Relaxed structures: ZnCr2Te4

One point defect at a time was put into ZnCr2Te4: Zn-on-Cr antisite; Zn vacancy. The perfect cell has 28 atoms. Its lattice was held, and the atoms relaxed.

ZnCr2Te4 (Fd-3m), spin-polarized, relaxed in r2SCAN+rVV10:
{"group": "Fd-3m", "origin": 2, "cell": {"a": 11.346}, "sites": [["Cr", "16c", 0, 0, 0], ["Te", "32e", 0.0092, 0.0092, 0.2408], ["Zn", "8b", 0.125, 0.125, 0.625]]}

A neutral Zn-on-Cr antisite in ZnCr2Te4 (Fd-3m), 28-atom cell, spin-polarized, relaxed in r2SCAN:
{"group": "P2/m", "cell": {"a": 8.066, "b": 8.066, "c": 11.407, "beta": 90.0}, "sites": [["Cr", "1b", 0, 0.5, 0], ["Cr", "1c", 0, 0, 0.5], ["Cr", "1e", 0.5, 0.5, 0], ["Cr", "4o", 0.249, 0.2507, 0.2491], ["Te", "2m", 0.0166, 0, 0.2585], ["Te", "2m", 0.4793, 0, 0.2542], ["Te", "2n", 0.0185, 0.5, 0.2398], ["Te", "2n", 0.4831, 0.5, 0.2416], ["Te", "4o", 0.2458, 0.2339, 0.4893], ["Te", "4o", 0.2495, 0.2696, 0.0094], ["Zn", "1g", 0.5, 0, 0.5], ["Zn", "2m", 0.2544, 0, 0.8765], ["Zn", "2n", 0.2445, 0.5, 0.621]]}

A neutral Zn-on-Cr antisite in ZnCr2Te4 (Fd-3m), 28-atom cell, spin-polarized, relaxed in PBEsol:
{"group": "P2/m", "cell": {"a": 7.934, "b": 7.934, "c": 11.22, "beta": 90.0}, "sites": [["Cr", "1b", 0, 0.5, 0], ["Cr", "1c", 0, 0, 0.5], ["Cr", "1e", 0.5, 0.5, 0], ["Cr", "4o", 0.2483, 0.2508, 0.2489], ["Te", "2m", 0.0177, 0, 0.2593], ["Te", "2m", 0.4766, 0, 0.2536], ["Te", "2n", 0.0195, 0.5, 0.2388], ["Te", "2n", 0.481, 0.5, 0.2407], ["Te", "4o", 0.2443, 0.2331, 0.488], ["Te", "4o", 0.2493, 0.2712, 0.0102], ["Zn", "1g", 0.5, 0, 0.5], ["Zn", "2m", 0.2539, 0, 0.8768], ["Zn", "2n", 0.2455, 0.5, 0.6219]]}

A neutral Zn-on-Cr antisite in ZnCr2Te4 (Fd-3m), 28-atom cell, spin-polarized, relaxed in r2SCAN+rVV10:
{"group": "P2/m", "cell": {"a": 8.023, "b": 8.023, "c": 11.346, "beta": 90.0}, "sites": [["Cr", "1b", 0, 0.5, 0], ["Cr", "1c", 0, 0, 0.5], ["Cr", "1e", 0.5, 0.5, 0], ["Cr", "4o", 0.249, 0.2507, 0.2492], ["Te", "2m", 0.0162, 0, 0.2583], ["Te", "2m", 0.4798, 0, 0.254], ["Te", "2n", 0.0181, 0.5, 0.24], ["Te", "2n", 0.4835, 0.5, 0.2419], ["Te", "4o", 0.246, 0.2342, 0.4896], ["Te", "4o", 0.2494, 0.2691, 0.0093], ["Zn", "1g", 0.5, 0, 0.5], ["Zn", "2m", 0.254, 0, 0.8765], ["Zn", "2n", 0.2446, 0.5, 0.6212]]}

A neutral Zn vacancy in ZnCr2Te4 (Fd-3m), 28-atom cell, spin-polarized, relaxed in r2SCAN:
{"group": "P-4m2", "cell": {"a": 8.066, "c": 11.407}, "sites": [["Cr", "4j", 0, 0.2565, 0.1265], ["Cr", "4k", 0.2491, 0.5, 0.3728], ["Te", "4j", 0, 0.2313, 0.8853], ["Te", "4j", 0, 0.2688, 0.3659], ["Te", "4k", 0.2346, 0.5, 0.1333], ["Te", "4k", 0.2687, 0.5, 0.6166], ["Zn", "1d", 0, 0, 0.5], ["Zn", "2g", 0, 0.5, 0.7527]]}

A neutral Zn vacancy in ZnCr2Te4 (Fd-3m), 28-atom cell, spin-polarized, relaxed in PBEsol:
{"group": "P-4m2", "cell": {"a": 7.934, "c": 11.22}, "sites": [["Cr", "4j", 0, 0.2591, 0.1254], ["Cr", "4k", 0.2498, 0.5, 0.3714], ["Te", "4j", 0, 0.2281, 0.8855], ["Te", "4j", 0, 0.2708, 0.3643], ["Te", "4k", 0.2374, 0.5, 0.1314], ["Te", "4k", 0.2699, 0.5, 0.6146], ["Zn", "1d", 0, 0, 0.5], ["Zn", "2g", 0, 0.5, 0.7523]]}

A neutral Zn vacancy in ZnCr2Te4 (Fd-3m), 28-atom cell, spin-polarized, relaxed in r2SCAN+rVV10:
{"group": "P-4m2", "cell": {"a": 8.023, "c": 11.346}, "sites": [["Cr", "4j", 0, 0.2573, 0.126], ["Cr", "4k", 0.2493, 0.5, 0.3721], ["Te", "4j", 0, 0.2313, 0.8848], ["Te", "4j", 0, 0.2685, 0.3657], ["Te", "4k", 0.2374, 0.5, 0.1315], ["Te", "4k", 0.2681, 0.5, 0.6164], ["Zn", "1d", 0, 0, 0.5], ["Zn", "2g", 0, 0.5, 0.7523]]}
